Relaxed structures: Pbcn FeAl3Si2(001) on Fm-3m MgO(100)

2 cells of FeAl3Si2(001) on 9 of MgO(100), with [1-10] along [011]; the film is strained by +4.4% and +4.4% in the plane and −1.5% along its normal. The learned potential PET-MAD placed the film on the substrate, for up to three pairs of terminations. DFT then relaxed up to 6 Å on each side of the interface, with the rest of the substrate held and the rest of the film rigid, and the same atoms of each slab alone.

The interface (36 Al, 12 Fe, 81 Mg, 81 O and 24 Si atoms), relaxed in r2SCAN+rVV10:
234
Lattice="8.8772 0 0 0 8.8772 0 0 0 46.08" pbc="T T F"
O 1.477 1.479 6.935
O 4.436 1.479 6.935
O 7.396 1.479 6.935
O 1.477 4.438 6.935
O 4.436 4.438 6.935
O 7.396 4.438 6.935
O 1.477 7.397 6.935
O 4.436 7.397 6.935
O 7.396 7.397 6.935
Mg 2.956 0 6.951
Mg 5.915 0 6.951
Mg 8.875 0 6.951
Mg 2.956 2.959 6.951
Mg 5.915 2.959 6.951
Mg 8.875 2.959 6.951
Mg 2.956 5.918 6.951
Mg 5.915 5.918 6.951
Mg 8.875 5.918 6.951
Mg 1.477 1.479 9.039
Mg 4.436 1.479 9.039
Mg 7.395 1.479 9.039
Mg 1.477 4.439 9.039
Mg 4.436 4.439 9.039
Mg 7.395 4.439 9.039
Mg 1.477 7.397 9.039
Mg 4.436 7.397 9.039
Mg 7.395 7.397 9.039
O 2.956 -0.001 9.058
O 5.915 -0.001 9.058
O 8.874 -0.001 9.058
O 2.956 2.958 9.058
O 5.915 2.958 9.058
O 8.874 2.958 9.058
O 2.956 5.918 9.058
O 5.915 5.918 9.058
O 8.874 5.918 9.058
Mg 2.957 0 11.134
Mg 5.916 0 11.134
Mg 8.875 0 11.134
Mg 2.957 2.959 11.134
Mg 5.916 2.959 11.134
Mg 8.875 2.959 11.134
Mg 2.957 5.918 11.134
Mg 5.916 5.918 11.134
Mg 8.875 5.918 11.134
O 1.478 1.479 11.151
O 4.437 1.479 11.151
O 7.396 1.479 11.151
O 1.478 4.438 11.151
O 4.437 4.438 11.151
O 7.396 4.438 11.151
O 1.478 7.397 11.151
O 4.437 7.397 11.151
O 7.396 7.397 11.151
O 0 0 13.234
O 2.959 0 13.234
O 5.918 0 13.234
Mg 1.48 1.48 13.234
Mg 4.439 1.48 13.234
Mg 7.398 1.48 13.234
O 0 2.959 13.234
O 2.959 2.959 13.234
O 5.918 2.959 13.234
Mg 1.48 4.439 13.234
Mg 4.439 4.439 13.234
Mg 7.398 4.439 13.234
O 0 5.918 13.234
O 2.959 5.918 13.234
O 5.918 5.918 13.234
Mg 1.48 7.398 13.234
Mg 4.439 7.398 13.234
Mg 7.398 7.398 13.234
Mg 0 0 15.326
Mg 2.959 0 15.326
Mg 5.918 0 15.326
O 1.48 1.48 15.326
O 4.439 1.48 15.326
O 7.398 1.48 15.326
Mg 0 2.959 15.326
Mg 2.959 2.959 15.326
Mg 5.918 2.959 15.326
O 1.48 4.439 15.326
O 4.439 4.439 15.326
O 7.398 4.439 15.326
Mg 0 5.918 15.326
Mg 2.959 5.918 15.326
Mg 5.918 5.918 15.326
O 1.48 7.398 15.326
O 4.439 7.398 15.326
O 7.398 7.398 15.326
O 0 0 17.418
O 2.959 0 17.418
O 5.918 0 17.418
Mg 1.48 1.48 17.418
Mg 4.439 1.48 17.418
Mg 7.398 1.48 17.418
O 0 2.959 17.418
O 2.959 2.959 17.418
O 5.918 2.959 17.418
Mg 1.48 4.439 17.418
Mg 4.439 4.439 17.418
Mg 7.398 4.439 17.418
O 0 5.918 17.418
O 2.959 5.918 17.418
O 5.918 5.918 17.418
Mg 1.48 7.398 17.418
Mg 4.439 7.398 17.418
Mg 7.398 7.398 17.418
Mg 2.958 0.003 19.522
Mg 5.917 0.002 19.522
Mg 8.876 0.003 19.521
O 1.473 1.477 19.526
O 4.436 1.477 19.519
O 7.404 1.476 19.523
Mg 2.958 2.957 19.52
Mg 5.92 2.957 19.517
Mg 8.876 2.957 19.522
O 1.474 4.434 19.518
O 4.438 4.434 19.508
O 7.403 4.433 19.517
Mg 2.959 5.918 19.514
Mg 5.92 5.918 19.515
Mg 8.874 5.917 19.521
O 1.473 7.405 19.521
O 4.436 7.404 19.515
O 7.404 7.405 19.52
O 2.931 0.002 21.643
O 5.926 0.014 21.623
Mg 1.485 1.493 21.631
Mg 4.45 1.485 21.627
Mg 7.378 1.481 21.622
O 5.934 2.949 21.614
O 2.953 2.954 21.61
Mg 1.482 4.442 21.615
Mg 4.453 4.441 21.594
Mg 7.383 4.442 21.622
O 0.004 5.924 21.618
O 2.951 5.926 21.587
O 5.918 5.912 21.583
Mg 1.481 7.386 21.606
Mg 4.452 7.392 21.612
Mg 7.373 7.388 21.623
O 0.011 0.019 21.685
O 8.868 2.935 21.66
O 4.453 4.449 23.647
Mg 3.072 0.032 23.723
O 4.445 1.505 23.683
Mg 3.017 3.016 23.741
O 7.373 4.43 23.708
O 1.502 4.461 23.667
Mg 3.024 5.851 23.666
Mg 8.808 5.872 23.749
O 4.417 7.367 23.653
O 7.38 7.38 23.653
Mg 8.788 8.807 23.738
O 1.523 1.533 23.847
Mg 5.857 3.001 23.752
Mg 0.024 3.076 23.763
Mg 5.917 5.929 23.778
O 1.495 7.328 23.804
Mg 5.849 8.81 23.836
O 7.336 1.49 23.917
Al 1.623 7.456 25.635
Al 1.295 1.371 25.772
Al 7.602 1.491 25.823
Al 3.293 0.005 26.808
Al 7.533 4.227 26.763
Al 4.444 5.501 26.782
Si 5.837 8.662 26.834
Si 1.286 4.146 27.009
Si 8.657 7.023 26.999
Si 4.435 2.946 27.069
Fe 2.191 6.374 27.719
Fe 2.322 2.111 27.771
Fe 6.526 2.107 27.786
Fe 6.607 6.446 27.761
Si 8.834 2.641 28.547
Si 1.324 8.743 28.513
Si 4.412 7.27 28.594
Si 5.863 4.307 28.695
Al 7.594 8.823 28.68
Al 3.115 4.326 28.833
Al 4.458 1.12 28.853
Al 8.837 5.394 28.917
Al 2.144 2.107 30.04
Al 2.146 6.633 30.013
Al 6.619 6.614 30.035
Al 6.633 2.143 30.059
Al 8.808 3.148 31.285
Al 5.581 4.379 31.286
Al 4.369 7.586 31.285
Al 1.142 8.818 31.286
Si 4.356 1.403 31.479
Si 2.891 4.384 31.483
Si 8.795 5.842 31.479
Si 7.329 8.822 31.483
Fe 2.107 2.195 32.344
Fe 6.55 2.193 32.345
Fe 2.111 6.632 32.345
Fe 6.546 6.633 32.344
Si 8.794 1.402 33.211
Si 7.332 4.385 33.21
Si 4.356 5.841 33.211
Si 2.893 8.823 33.21
Al 4.371 3.152 33.406
Al 1.138 4.38 33.402
Al 8.81 7.591 33.406
Al 5.577 8.819 33.402
Al 6.611 2.151 34.631
Al 2.172 6.589 34.631
Al 2.182 2.137 34.67
Al 6.62 6.575 34.67
Al 8.816 1.15 35.905
Al 4.378 5.589 35.905
Al 7.58 4.306 35.951
Al 3.141 8.744 35.951
Si 4.44 2.876 36.083
Si 1.444 4.342 36.06
Si 0.002 7.315 36.083
Si 5.883 8.781 36.06
Fe 6.647 2.055 36.904
Fe 2.208 6.494 36.904
Fe 2.224 2.077 36.974
Fe 6.662 6.516 36.974
Si 0.152 2.957 37.753
Si 5.779 4.383 37.793
Si 4.591 7.395 37.753
Si 1.341 8.822 37.793
Al 4.437 1.172 37.965
Al 3.141 4.253 37.971
Al 8.875 5.61 37.965
Al 7.579 8.692 37.971
Al 6.919 2.495 39.212
Al 2.481 6.934 39.212

The strained slab of Pbcn FeAl3Si2(001) alone (36 Al, 12 Fe and 24 Si atoms), relaxed in r2SCAN+rVV10:
72
Lattice="8.8772 0 0 0 8.8772 0 0 0 26.88" pbc="T T F"
Al 1.962 6.735 6.482
Al 0.977 0.28 6.628
Al 8.387 2.193 7.271
Al 7.324 4.479 7.825
Al 4.441 5.59 7.83
Al 3.232 8.768 7.824
Si 4.411 2.975 8.138
Si 8.842 7.3 8.143
Si 5.727 8.728 8.112
Si 1.267 4.175 8.176
Fe 2.219 2.088 8.852
Fe 6.524 2.131 8.892
Fe 2.186 6.417 8.879
Fe 6.629 6.55 8.873
Si 1.357 8.779 9.632
Si 8.772 2.741 9.749
Si 5.806 4.323 9.814
Si 4.383 7.277 9.756
Al 7.589 8.855 9.81
Al 4.353 1.161 9.931
Al 3.121 4.348 9.933
Al 8.788 5.505 9.953
Al 2.098 2.112 11.136
Al 2.097 6.616 11.148
Al 6.56 2.134 11.168
Al 6.588 6.619 11.153
Al 8.768 3.151 12.398
Al 5.541 4.383 12.398
Al 4.329 7.59 12.398
Al 1.102 8.821 12.398
Si 4.316 1.407 12.592
Si 2.851 4.387 12.596
Si 8.755 5.846 12.592
Si 7.29 8.826 12.596
Fe 2.067 2.198 13.456
Fe 6.51 2.197 13.457
Fe 2.071 6.635 13.457
Fe 6.506 6.637 13.456
Si 8.755 1.405 14.324
Si 7.292 4.388 14.323
Si 4.316 5.844 14.324
Si 2.853 8.826 14.323
Al 4.332 3.155 14.519
Al 1.099 4.383 14.515
Al 8.77 7.594 14.519
Al 5.537 8.822 14.515
Al 6.571 2.154 15.744
Al 2.133 6.593 15.744
Al 2.142 2.14 15.783
Al 6.58 6.579 15.783
Al 8.777 1.153 17.018
Al 4.338 5.592 17.018
Al 7.54 4.309 17.064
Al 3.101 8.748 17.064
Si 4.401 2.88 17.196
Si 1.405 4.346 17.172
Si 8.839 7.318 17.196
Si 5.843 8.784 17.172
Fe 6.607 2.059 18.016
Fe 2.168 6.497 18.016
Fe 2.184 2.08 18.087
Fe 6.623 6.519 18.087
Si 0.112 2.96 18.866
Si 5.74 4.386 18.906
Si 4.551 7.399 18.866
Si 1.301 8.825 18.906
Al 4.397 1.175 19.078
Al 3.101 4.256 19.084
Al 8.836 5.614 19.078
Al 7.54 8.695 19.084
Al 6.88 2.499 20.325
Al 2.441 6.937 20.325

The interface (36 Al, 12 Fe, 81 Mg, 81 O and 24 Si atoms), relaxed in r2SCAN+rVV10:
234
Lattice="8.8772 0 0 0 8.8772 0 0 0 44.8" pbc="T T F"
Mg 2.956 0 6.81
Mg 5.915 0 6.81
Mg 8.875 0 6.81
O 1.477 1.479 6.794
O 4.436 1.479 6.794
O 7.396 1.479 6.794
Mg 2.956 2.959 6.81
Mg 5.915 2.959 6.81
Mg 8.875 2.959 6.81
O 1.477 4.438 6.794
O 4.436 4.438 6.794
O 7.396 4.438 6.794
Mg 2.956 5.918 6.81
Mg 5.915 5.918 6.81
Mg 8.875 5.918 6.81
O 1.477 7.397 6.794
O 4.436 7.397 6.794
O 7.396 7.397 6.794
O 2.956 -0.001 8.917
O 5.915 -0.001 8.917
O 8.874 -0.001 8.917
Mg 1.477 1.479 8.898
Mg 4.436 1.479 8.898
Mg 7.395 1.479 8.898
O 2.956 2.958 8.917
O 5.915 2.958 8.917
O 8.874 2.958 8.917
Mg 1.477 4.439 8.898
Mg 4.436 4.439 8.898
Mg 7.395 4.439 8.898
O 2.956 5.918 8.917
O 5.915 5.918 8.917
O 8.874 5.918 8.917
Mg 1.477 7.397 8.898
Mg 4.436 7.397 8.898
Mg 7.395 7.397 8.898
Mg 2.957 0 10.993
Mg 5.916 0 10.993
Mg 8.875 0 10.993
O 1.478 1.479 11.01
O 4.437 1.479 11.01
O 7.396 1.479 11.01
Mg 2.957 2.959 10.993
Mg 5.916 2.959 10.993
Mg 8.875 2.959 10.993
O 1.478 4.438 11.01
O 4.437 4.438 11.01
O 7.396 4.438 11.01
Mg 2.957 5.918 10.993
Mg 5.916 5.918 10.993
Mg 8.875 5.918 10.993
O 1.478 7.397 11.01
O 4.437 7.397 11.01
O 7.396 7.397 11.01
O 0 0 13.093
O 2.959 0 13.093
O 5.918 0 13.093
Mg 1.48 1.48 13.093
Mg 4.439 1.48 13.093
Mg 7.398 1.48 13.093
O 0 2.959 13.093
O 2.959 2.959 13.093
O 5.918 2.959 13.093
Mg 1.48 4.439 13.093
Mg 4.439 4.439 13.093
Mg 7.398 4.439 13.093
O 0 5.918 13.093
O 2.959 5.918 13.093
O 5.918 5.918 13.093
Mg 1.48 7.398 13.093
Mg 4.439 7.398 13.093
Mg 7.398 7.398 13.093
Mg 0 0 15.185
Mg 2.959 0 15.185
Mg 5.918 0 15.185
O 1.48 1.48 15.185
O 4.439 1.48 15.185
O 7.398 1.48 15.185
Mg 0 2.959 15.185
Mg 2.959 2.959 15.185
Mg 5.918 2.959 15.185
O 1.48 4.439 15.185
O 4.439 4.439 15.185
O 7.398 4.439 15.185
Mg 0 5.918 15.185
Mg 2.959 5.918 15.185
Mg 5.918 5.918 15.185
O 1.48 7.398 15.185
O 4.439 7.398 15.185
O 7.398 7.398 15.185
O 0 0 17.278
O 2.959 0 17.278
O 5.918 0 17.278
Mg 1.48 1.48 17.278
Mg 4.439 1.48 17.278
Mg 7.398 1.48 17.278
O 0 2.959 17.278
O 2.959 2.959 17.278
O 5.918 2.959 17.278
Mg 1.48 4.439 17.278
Mg 4.439 4.439 17.278
Mg 7.398 4.439 17.278
O 0 5.918 17.278
O 2.959 5.918 17.278
O 5.918 5.918 17.278
Mg 1.48 7.398 17.278
Mg 4.439 7.398 17.278
Mg 7.398 7.398 17.278
Mg 2.955 0.002 19.369
O 1.47 1.48 19.378
O 4.436 1.479 19.367
O 7.406 1.48 19.378
Mg 0.001 2.963 19.382
Mg 2.954 2.961 19.374
Mg 5.92 2.962 19.375
O 1.471 4.448 19.383
O 4.435 4.446 19.375
O 7.408 4.446 19.387
Mg 2.957 5.916 19.373
Mg 5.922 5.915 19.382
Mg 8.874 5.916 19.373
O 1.47 7.389 19.376
O 4.436 7.39 19.373
O 7.407 7.387 19.388
Mg 5.922 8.873 19.374
Mg 8.874 8.875 19.379
Mg 4.441 1.476 21.443
O 5.922 2.97 21.448
Mg 1.484 7.409 21.445
O 2.935 8.865 21.449
O 5.922 8.865 21.444
Mg 1.478 1.482 21.479
Mg 7.387 1.475 21.469
O 0.008 2.994 21.51
O 2.945 2.973 21.456
Mg 1.489 4.434 21.482
Mg 4.437 4.43 21.47
Mg 7.391 4.424 21.496
O 2.92 5.926 21.497
O 5.941 5.905 21.493
Mg 4.44 7.407 21.457
Mg 7.384 7.402 21.501
O 0.01 8.841 21.505
O 0.018 5.918 21.596
O 1.509 1.482 23.508
O 4.431 1.478 23.482
O 7.357 1.481 23.465
O 4.428 4.411 23.506
O 4.41 7.423 23.46
Mg 3.017 0.056 23.566
Mg 5.857 0.051 23.622
Mg 3.023 2.902 23.58
Mg 5.861 2.887 23.581
Mg 3.061 5.943 23.617
Mg 5.781 5.908 23.618
O 7.382 7.387 23.645
Mg 8.848 0.098 23.654
Mg 8.866 2.833 23.665
O 7.365 4.369 23.739
Mg 0.011 5.937 23.673
O 1.564 4.477 23.76
O 1.543 7.438 23.917
Al 7.145 7.235 25.575
Al 1.55 4.329 25.65
Al 7.388 4.437 25.663
Al 1.578 7.767 25.839
Si 8.445 0.284 26.377
Al 0.212 2.593 26.804
Al 4.896 7.152 26.783
Al 3.689 1.334 26.902
Si 6.315 1.435 26.977
Si 4.956 4.504 27.108
Si 2.039 5.893 27.395
Al 8.331 5.967 27.432
Fe 2.742 3.588 27.779
Fe 7.119 3.64 27.928
Fe 2.895 8.027 27.858
Fe 7.072 8.064 27.94
Al 0.562 8.08 28.596
Si 1.897 1.445 28.763
Si 0.561 4.21 28.776
Si 6.279 5.872 28.811
Si 4.983 8.866 28.77
Al 4.954 2.672 28.928
Al 8.014 1.478 28.988
Al 3.816 5.93 29.092
Al 2.729 3.642 30.18
Al 7.094 3.72 30.232
Al 7.2 8.078 30.218
Al 2.731 8.153 30.202
Al 4.905 0.272 31.462
Al 1.677 1.503 31.462
Al 0.466 4.71 31.462
Al 6.116 5.942 31.462
Si 7.865 1.508 31.66
Si 4.891 2.966 31.656
Si 3.426 5.947 31.66
Si 0.453 7.405 31.656
Fe 2.642 3.757 32.521
Fe 7.085 3.756 32.522
Fe 2.646 8.195 32.522
Fe 7.081 8.196 32.521
Si 3.428 1.509 33.387
Si 0.452 2.965 33.388
Si 7.867 5.947 33.387
Si 4.891 7.403 33.388
Al 0.468 0.276 33.583
Al 6.112 1.504 33.579
Al 4.907 4.715 33.583
Al 1.674 5.943 33.579
Al 2.698 3.72 34.829
Al 7.129 3.699 34.831
Al 2.691 8.138 34.831
Al 7.137 8.158 34.829
Al 3.692 1.482 36.065
Al 0.486 2.708 36.068
Al 8.131 5.92 36.065
Al 4.925 7.147 36.068
Si 6.413 1.461 36.235
Si 4.936 4.428 36.233
Si 1.975 5.9 36.235
Si 0.497 8.867 36.233
Fe 2.741 3.628 37.117
Fe 7.22 3.666 37.12
Fe 2.781 8.105 37.12
Fe 7.179 8.067 37.117
Si 4.999 0.091 37.853
Si 1.872 1.397 37.853
Si 0.561 4.53 37.853
Si 6.311 5.836 37.853
Al 8.128 1.405 38.103
Al 4.998 2.712 38.101
Al 3.69 5.843 38.103
Al 0.559 7.15 38.101

The strained slab of Pbcn FeAl3Si2(001) alone (36 Al, 12 Fe and 24 Si atoms), relaxed in r2SCAN+rVV10:
72
Lattice="8.8772 0 0 0 8.8772 0 0 0 25.92" pbc="T T F"
Al 0.745 5.409 6.366
Al 7.354 7.248 6.722
Al 7.136 4.442 6.855
Al 1.656 7.848 7.078
Si 8.388 0.508 7.339
Al 0.455 2.937 7.867
Al 3.684 1.386 8.178
Si 6.29 1.501 8.223
Al 4.932 7.136 8.16
Si 4.907 4.477 8.354
Si 1.905 5.801 8.661
Al 8.28 5.917 8.743
Fe 2.894 8.027 9.135
Fe 7.059 8.139 9.124
Fe 2.764 3.633 9.158
Fe 7.11 3.697 9.189
Al 0.551 8.133 9.666
Si 4.977 0.039 10.037
Si 1.873 1.5 9.992
Al 8.082 1.544 10.078
Si 0.544 4.188 10.117
Si 6.26 5.876 10.102
Al 4.955 2.706 10.204
Al 3.749 5.92 10.309
Al 7.222 8.129 11.426
Al 2.675 8.163 11.44
Al 2.732 3.645 11.463
Al 7.124 3.698 11.481
Al 4.894 0.291 12.706
Al 1.667 1.523 12.706
Al 0.455 4.73 12.706
Al 6.105 5.961 12.706
Si 7.854 1.527 12.904
Si 4.88 2.986 12.9
Si 3.415 5.966 12.904
Si 0.442 7.424 12.9
Fe 2.631 3.777 13.764
Fe 7.074 3.775 13.765
Fe 2.635 8.214 13.765
Fe 7.07 8.215 13.764
Si 3.417 1.528 14.631
Si 0.441 2.984 14.632
Si 7.856 5.966 14.631
Si 4.88 7.423 14.632
Al 0.457 0.295 14.827
Al 6.101 1.523 14.822
Al 4.896 4.734 14.827
Al 1.663 5.962 14.822
Al 2.687 3.739 16.072
Al 7.118 3.718 16.075
Al 2.679 8.157 16.075
Al 7.126 8.178 16.072
Al 3.681 1.501 17.309
Al 0.475 2.728 17.312
Al 8.12 5.94 17.309
Al 4.914 7.166 17.312
Si 0.486 0.009 17.477
Si 6.402 1.48 17.479
Si 4.925 4.447 17.477
Si 1.964 5.919 17.479
Fe 2.73 3.648 18.36
Fe 7.209 3.685 18.364
Fe 2.77 8.124 18.364
Fe 7.168 8.086 18.36
Si 4.988 0.11 19.096
Si 1.861 1.417 19.096
Si 0.55 4.549 19.096
Si 6.3 5.855 19.096
Al 8.117 1.424 19.347
Al 4.987 2.731 19.345
Al 3.679 5.863 19.347
Al 0.548 7.169 19.345

The interface (36 Al, 12 Fe, 81 Mg, 81 O and 24 Si atoms), relaxed in r2SCAN+rVV10:
234
Lattice="8.8772 0 0 0 8.8772 0 0 0 46.08" pbc="T T F"
O 1.477 1.479 7.049
O 4.436 1.479 7.049
O 7.396 1.479 7.049
O 1.477 4.438 7.049
O 4.436 4.438 7.049
O 7.396 4.438 7.049
O 1.477 7.397 7.049
O 4.436 7.397 7.049
O 7.396 7.397 7.049
Mg 2.956 0 7.065
Mg 5.915 0 7.065
Mg 8.875 0 7.065
Mg 2.956 2.959 7.065
Mg 5.915 2.959 7.065
Mg 8.875 2.959 7.065
Mg 2.956 5.918 7.065
Mg 5.915 5.918 7.065
Mg 8.875 5.918 7.065
O 2.956 -0.001 9.172
O 5.915 -0.001 9.172
O 8.874 -0.001 9.172
Mg 1.477 1.479 9.153
Mg 4.436 1.479 9.153
Mg 7.395 1.479 9.153
O 2.956 2.958 9.172
O 5.915 2.958 9.172
O 8.874 2.958 9.172
Mg 1.477 4.439 9.153
Mg 4.436 4.439 9.153
Mg 7.395 4.439 9.153
O 2.956 5.918 9.172
O 5.915 5.918 9.172
O 8.874 5.918 9.172
Mg 1.477 7.397 9.153
Mg 4.436 7.397 9.153
Mg 7.395 7.397 9.153
Mg 2.957 0 11.247
Mg 5.916 0 11.247
Mg 8.875 0 11.247
Mg 2.957 2.959 11.247
Mg 5.916 2.959 11.247
Mg 8.875 2.959 11.247
Mg 2.957 5.918 11.247
Mg 5.916 5.918 11.247
Mg 8.875 5.918 11.247
O 1.478 1.479 11.265
O 4.437 1.479 11.265
O 7.396 1.479 11.265
O 1.478 4.438 11.265
O 4.437 4.438 11.265
O 7.396 4.438 11.265
O 1.478 7.397 11.265
O 4.437 7.397 11.265
O 7.396 7.397 11.265
O 0 0 13.347
O 2.959 0 13.347
O 5.918 0 13.347
Mg 1.48 1.48 13.347
Mg 4.439 1.48 13.347
Mg 7.398 1.48 13.347
O 0 2.959 13.347
O 2.959 2.959 13.347
O 5.918 2.959 13.347
Mg 1.48 4.439 13.347
Mg 4.439 4.439 13.347
Mg 7.398 4.439 13.347
O 0 5.918 13.347
O 2.959 5.918 13.347
O 5.918 5.918 13.347
Mg 1.48 7.398 13.347
Mg 4.439 7.398 13.347
Mg 7.398 7.398 13.347
Mg 0 0 15.44
Mg 2.959 0 15.44
Mg 5.918 0 15.44
O 1.48 1.48 15.44
O 4.439 1.48 15.44
O 7.398 1.48 15.44
Mg 0 2.959 15.44
Mg 2.959 2.959 15.44
Mg 5.918 2.959 15.44
O 1.48 4.439 15.44
O 4.439 4.439 15.44
O 7.398 4.439 15.44
Mg 0 5.918 15.44
Mg 2.959 5.918 15.44
Mg 5.918 5.918 15.44
O 1.48 7.398 15.44
O 4.439 7.398 15.44
O 7.398 7.398 15.44
O 0 0 17.532
O 2.959 0 17.532
O 5.918 0 17.532
Mg 1.48 1.48 17.532
Mg 4.439 1.48 17.532
Mg 7.398 1.48 17.532
O 0 2.959 17.532
O 2.959 2.959 17.532
O 5.918 2.959 17.532
Mg 1.48 4.439 17.532
Mg 4.439 4.439 17.532
Mg 7.398 4.439 17.532
O 0 5.918 17.532
O 2.959 5.918 17.532
O 5.918 5.918 17.532
Mg 1.48 7.398 17.532
Mg 4.439 7.398 17.532
Mg 7.398 7.398 17.532
Mg 5.924 -0.001 19.64
O 1.483 1.471 19.621
O 4.431 1.473 19.631
O 7.413 1.472 19.632
Mg 0.002 2.96 19.631
Mg 2.961 2.96 19.631
Mg 5.923 2.953 19.632
O 1.483 4.438 19.634
O 4.433 4.437 19.627
O 7.411 4.438 19.627
Mg 0.007 5.917 19.636
Mg 2.962 5.917 19.634
Mg 5.924 5.922 19.634
O 1.485 7.406 19.629
O 4.433 7.404 19.633
O 7.415 7.403 19.634
Mg 0.001 8.875 19.626
Mg 2.967 8.876 19.625
Mg 1.477 1.482 21.672
Mg 4.451 1.482 21.737
O 0.028 2.934 21.741
O 2.935 2.927 21.746
O 5.923 2.953 21.687
Mg 4.447 4.432 21.715
Mg 7.401 4.43 21.717
O 0.035 5.939 21.75
O 2.948 5.943 21.738
O 5.932 5.918 21.69
Mg 1.491 7.398 21.702
Mg 4.458 7.396 21.741
Mg 7.412 7.404 21.748
O 5.925 8.875 21.713
O 0.064 0.002 21.804
O 2.919 0.007 21.801
Mg 7.403 1.474 21.751
Mg 1.488 4.435 21.754
O 4.461 4.43 23.739
O 4.443 1.493 23.782
O 7.397 1.49 23.786
Mg 5.901 2.962 23.808
O 1.488 4.437 23.792
O 7.381 4.425 23.756
Mg 5.945 5.903 23.788
O 4.465 7.385 23.792
O 7.428 7.387 23.782
Mg 3.102 0.018 23.901
Mg 3.016 3.011 23.908
Mg 8.828 3.019 23.887
Mg 3.046 5.848 23.862
Mg 8.823 5.848 23.886
Mg 5.932 8.868 23.891
Mg 8.772 8.874 23.995
O 1.585 7.417 24.242
O 1.415 1.508 24.356
Al 1.788 7.29 26.08
Al 1.28 1.585 26.244
Al 7.019 3.07 26.608
Al 5.623 6.152 26.686
Si 3.885 1.641 26.832
Si 2.558 4.913 26.817
Si 6.96 0.349 26.873
Si 8.243 6.112 26.859
Fe 4.718 3.926 27.535
Fe 0.307 3.967 27.515
Fe 0.219 8.365 27.494
Fe 4.814 8.427 27.568
Si 2.491 0.11 28.236
Si 8.506 1.762 28.33
Si 3.867 6.304 28.423
Al 2.425 2.954 28.472
Si 6.889 4.704 28.481
Al 5.69 1.804 28.619
Al 1.229 6.228 28.604
Al 6.913 7.456 28.657
Al 0.267 3.993 29.806
Al 4.581 4.025 29.807
Al 0.291 8.488 29.797
Al 4.658 8.494 29.823
Al 2.435 0.573 31.036
Al 8.114 1.81 31.035
Al 6.864 4.983 31.059
Al 3.687 6.274 31.061
Si 5.416 1.808 31.248
Si 2.443 3.266 31.244
Si 0.978 6.246 31.248
Si 6.881 7.704 31.244
Fe 0.194 4.057 32.109
Fe 4.636 4.056 32.11
Fe 0.198 8.494 32.11
Fe 4.632 8.495 32.109
Si 0.98 1.808 32.975
Si 6.881 3.264 32.976
Si 5.418 6.247 32.975
Si 2.442 7.703 32.976
Al 6.896 0.576 33.171
Al 3.663 1.804 33.167
Al 2.458 5.014 33.171
Al 8.102 6.242 33.167
Al 0.241 3.996 34.413
Al 4.699 4.006 34.417
Al 0.261 8.445 34.417
Al 4.679 8.434 34.413
Al 1.276 1.772 35.673
Al 6.921 2.976 35.674
Al 5.714 6.21 35.673
Al 2.482 7.415 35.674
Si 6.936 0.252 35.849
Si 2.498 4.69 35.849
Si 4.004 1.752 35.851
Si 8.443 6.19 35.851
Fe 0.33 3.926 36.715
Fe 4.771 3.929 36.721
Fe 0.332 8.367 36.721
Fe 4.769 8.364 36.715
Si 2.603 0.352 37.516
Si 8.336 1.657 37.517
Si 7.042 4.79 37.516
Si 3.897 6.096 37.517
Al 5.684 1.679 37.811
Al 2.582 3.01 37.806
Al 1.245 6.117 37.811
Al 7.02 7.449 37.806
Al 0.021 3.667 39.1
Al 5.043 4.271 39.102
Al 4.46 8.106 39.1
Al 0.605 8.709 39.102

The strained slab of Pbcn FeAl3Si2(001) alone (36 Al, 12 Fe and 24 Si atoms), relaxed in r2SCAN+rVV10:
72
Lattice="8.8772 0 0 0 8.8772 0 0 0 25.6" pbc="T T F"
Al 1.262 1.689 6.494
Al 7.069 3.058 6.494
Al 5.701 6.128 6.494
Al 2.63 7.496 6.494
Si 7.074 0.387 6.771
Si 3.933 1.684 6.771
Si 2.635 4.826 6.771
Si 8.372 6.122 6.771
Fe 4.788 3.93 7.508
Fe 0.39 3.97 7.508
Fe 0.349 8.368 7.508
Fe 4.828 8.409 7.508
Si 2.552 0.285 8.402
Si 8.473 1.766 8.401
Si 6.991 4.723 8.402
Si 4.035 6.205 8.401
Al 5.75 1.782 8.548
Al 2.537 3.008 8.546
Al 1.312 6.221 8.548
Al 6.976 7.447 8.546
Al 0.317 4.017 9.791
Al 4.74 4.002 9.791
Al 0.301 8.44 9.791
Al 4.756 8.455 9.791
Al 2.507 0.555 11.036
Al 8.198 1.812 11.034
Al 6.946 4.993 11.036
Al 3.76 6.25 11.034
Si 5.491 1.8 11.23
Si 2.518 3.259 11.226
Si 1.053 6.239 11.23
Si 6.957 7.697 11.226
Fe 0.269 4.05 12.09
Fe 4.711 4.049 12.091
Fe 0.273 8.487 12.091
Fe 4.707 8.488 12.09
Si 1.055 1.801 12.957
Si 6.956 3.257 12.958
Si 5.493 6.24 12.957
Si 2.518 7.696 12.958
Al 3.739 1.796 13.149
Al 8.177 6.235 13.149
Al 6.972 0.569 13.153
Al 2.533 5.007 13.153
Al 0.316 3.989 14.395
Al 4.775 3.999 14.399
Al 0.336 8.438 14.399
Al 4.755 8.427 14.395
Al 1.351 1.765 15.655
Al 6.996 2.969 15.656
Al 5.79 6.203 15.655
Al 2.558 7.408 15.656
Si 7.012 0.245 15.83
Si 4.079 1.745 15.833
Si 2.573 4.683 15.83
Si 8.518 6.183 15.833
Fe 0.406 3.919 16.696
Fe 4.846 3.922 16.702
Fe 0.407 8.36 16.702
Fe 4.844 8.357 16.696
Si 2.678 0.345 17.498
Si 8.411 1.65 17.498
Si 7.117 4.783 17.498
Si 3.972 6.089 17.498
Al 5.759 1.672 17.793
Al 2.657 3.003 17.788
Al 1.32 6.11 17.793
Al 7.095 7.441 17.788
Al 0.096 3.66 19.081
Al 5.118 4.264 19.084
Al 4.535 8.099 19.081
Al 0.68 8.702 19.084
